Relaxed structures: Mn2Ga2Se5

In Mn2Ga2Se5, every Mn atom was replaced by Cr, Co or Ni. Each began in the structure of Mn2Ga2Se5, and the atoms and the lattice relaxed within its symmetry.

Mn2Ga2Se5 (P-3m1), spin-polarized, not the ground state, relaxed in LDA (our DFT code):
{"group": "P-3m1", "cell": {"a": 3.726, "c": 15.461}, "sites": [["Ga", "2d", "1/3", "2/3", 0.6725], ["Mn", "2d", "1/3", "2/3", 0.0902], ["Se", "1a", 0, 0, 0], ["Se", "2d", "1/3", "2/3", 0.4012], ["Se", "2d", "1/3", "2/3", 0.825]]}

Mn2Ga2Se5 (P-3m1), spin-polarized, not the ground state, relaxed in BEEF-vdW (VASP):
{"group": "P-3m1", "cell": {"a": 3.946, "c": 16.641}, "sites": [["Ga", "2d", "1/3", "2/3", 0.6775], ["Mn", "2d", "1/3", "2/3", 0.0963], ["Se", "1a", 0, 0, 0], ["Se", "2d", "1/3", "2/3", 0.3887], ["Se", "2d", "1/3", "2/3", 0.8209]]}

Cr2Ga2Se5 (P-3m1), spin-polarized, relaxed in LDA (our DFT code):
{"group": "P-3m1", "cell": {"a": 3.74, "c": 15.462}, "sites": [["Cr", "2d", "1/3", "2/3", 0.0953], ["Ga", "2d", "1/3", "2/3", 0.6706], ["Se", "1a", 0, 0, 0], ["Se", "2d", "1/3", "2/3", 0.4024], ["Se", "2d", "1/3", "2/3", 0.8248]]}

Cr2Ga2Se5 (P-3m1), spin-polarized, relaxed in BEEF-vdW (VASP):
{"group": "P-3m1", "cell": {"a": 3.923, "c": 16.396}, "sites": [["Cr", "2d", "1/3", "2/3", 0.0961], ["Ga", "2d", "1/3", "2/3", 0.6779], ["Se", "1a", 0, 0, 0], ["Se", "2d", "1/3", "2/3", 0.3897], ["Se", "2d", "1/3", "2/3", 0.8254]]}

Cr2Ga2Se5 (P-3m1), spin-polarized, relaxed in r2SCAN+rVV10 (our DFT code):
{"group": "P-3m1", "cell": {"a": 3.833, "c": 15.825}, "sites": [["Cr", "2d", "1/3", "2/3", 0.0974], ["Ga", "2d", "1/3", "2/3", 0.6714], ["Se", "1a", 0, 0, 0], ["Se", "2d", "1/3", "2/3", 0.3976], ["Se", "2d", "1/3", "2/3", 0.8198]]}

Co2Ga2Se5 (P-3m1), spin-polarized, unstable to distortion according to a learned potential, relaxed in LDA (our DFT code) (doubtful):
{"group": "P-3m1", "cell": {"a": 3.62, "c": 15.153}, "sites": [["Co", "2d", "1/3", "2/3", 0.098], ["Ga", "2d", "1/3", "2/3", 0.6823], ["Se", "1a", 0, 0, 0], ["Se", "2d", "1/3", "2/3", 0.3966], ["Se", "2d", "1/3", "2/3", 0.8404]]}

Co2Ga2Se5 (P-3m1), spin-polarized, unstable to distortion according to a learned potential, relaxed in BEEF-vdW (VASP):
{"group": "P-3m1", "cell": {"a": 3.774, "c": 16.09}, "sites": [["Co", "2d", "1/3", "2/3", 0.0942], ["Ga", "2d", "1/3", "2/3", 0.6899], ["Se", "1a", 0, 0, 0], ["Se", "2d", "1/3", "2/3", 0.3841], ["Se", "2d", "1/3", "2/3", 0.8413]]}

Co2Ga2Se5 (P-3m1), spin-polarized, unstable to distortion according to a learned potential, relaxed in r2SCAN+rVV10 (our DFT code):
{"group": "P-3m1", "cell": {"a": 3.707, "c": 15.475}, "sites": [["Co", "2d", "1/3", "2/3", 0.0967], ["Ga", "2d", "1/3", "2/3", 0.6822], ["Se", "1a", 0, 0, 0], ["Se", "2d", "1/3", "2/3", 0.393], ["Se", "2d", "1/3", "2/3", 0.8351]]}

Ni2Ga2Se5 (P-3m1), relaxed in LDA (our DFT code):
{"group": "P-3m1", "cell": {"a": 3.649, "c": 15.133}, "sites": [["Ga", "2d", "1/3", "2/3", 0.6818], ["Ni", "2d", "1/3", "2/3", 0.0979], ["Se", "1a", 0, 0, 0], ["Se", "2d", "1/3", "2/3", 0.3962], ["Se", "2d", "1/3", "2/3", 0.8382]]}

Ni2Ga2Se5 (P-3m1), relaxed in BEEF-vdW (VASP):
{"group": "P-3m1", "cell": {"a": 3.793, "c": 16.051}, "sites": [["Ga", "2d", "1/3", "2/3", 0.69], ["Ni", "2d", "1/3", "2/3", 0.0949], ["Se", "1a", 0, 0, 0], ["Se", "2d", "1/3", "2/3", 0.3837], ["Se", "2d", "1/3", "2/3", 0.8412]]}

Ni2Ga2Se5 (P-3m1), relaxed in r2SCAN+rVV10 (our DFT code):
{"group": "P-3m1", "cell": {"a": 3.7, "c": 15.435}, "sites": [["Ga", "2d", "1/3", "2/3", 0.6831], ["Ni", "2d", "1/3", "2/3", 0.0968], ["Se", "1a", 0, 0, 0], ["Se", "2d", "1/3", "2/3", 0.3926], ["Se", "2d", "1/3", "2/3", 0.8361]]}

Co2Ga2Se5 (P-3m1), held on the lattice of Mn2Ga2Se5, spin-polarized, relaxed in rVV10 (VASP):
{"group": "P-3m1", "cell": {"a": 3.915, "c": 16.113}, "sites": [["Co", "2d", "1/3", "2/3", 0.0937], ["Ga", "2d", "1/3", "2/3", 0.6911], ["Se", "1a", 0, 0, 0], ["Se", "2d", "1/3", "2/3", 0.3804], ["Se", "2d", "1/3", "2/3", 0.8443]]}

Co2Ga2Se5 (P-3m1), held on the lattice of Mn2Ga2Se5, spin-polarized, relaxed in LDA (our DFT code) (doubtful):
{"group": "P-3m1", "cell": {"a": 3.726, "c": 15.463}, "sites": [["Co", "2d", "1/3", "2/3", 0.0922], ["Ga", "2d", "1/3", "2/3", 0.6939], ["Se", "1a", 0, 0, 0], ["Se", "2d", "1/3", "2/3", 0.3803], ["Se", "2d", "1/3", "2/3", 0.8491]]}

Co2Ga2Se5 (P-3m1), held on the lattice of Mn2Ga2Se5, spin-polarized, relaxed in BEEF-vdW (VASP):
{"group": "P-3m1", "cell": {"a": 3.945, "c": 16.648}, "sites": [["Co", "2d", "1/3", "2/3", 0.0877], ["Ga", "2d", "1/3", "2/3", 0.7055], ["Se", "1a", 0, 0, 0], ["Se", "2d", "1/3", "2/3", 0.3618], ["Se", "2d", "1/3", "2/3", 0.8525]]}

Co2Ga2Se5 (P-3m1), held on the lattice of Mn2Ga2Se5, spin-polarized, relaxed in r2SCAN+rVV10 (our DFT code):
{"group": "P-3m1", "cell": {"a": 3.866, "c": 16.012}, "sites": [["Co", "2d", "1/3", "2/3", 0.0908], ["Ga", "2d", "1/3", "2/3", 0.6973], ["Se", "1a", 0, 0, 0], ["Se", "2d", "1/3", "2/3", 0.3712], ["Se", "2d", "1/3", "2/3", 0.8458]]}
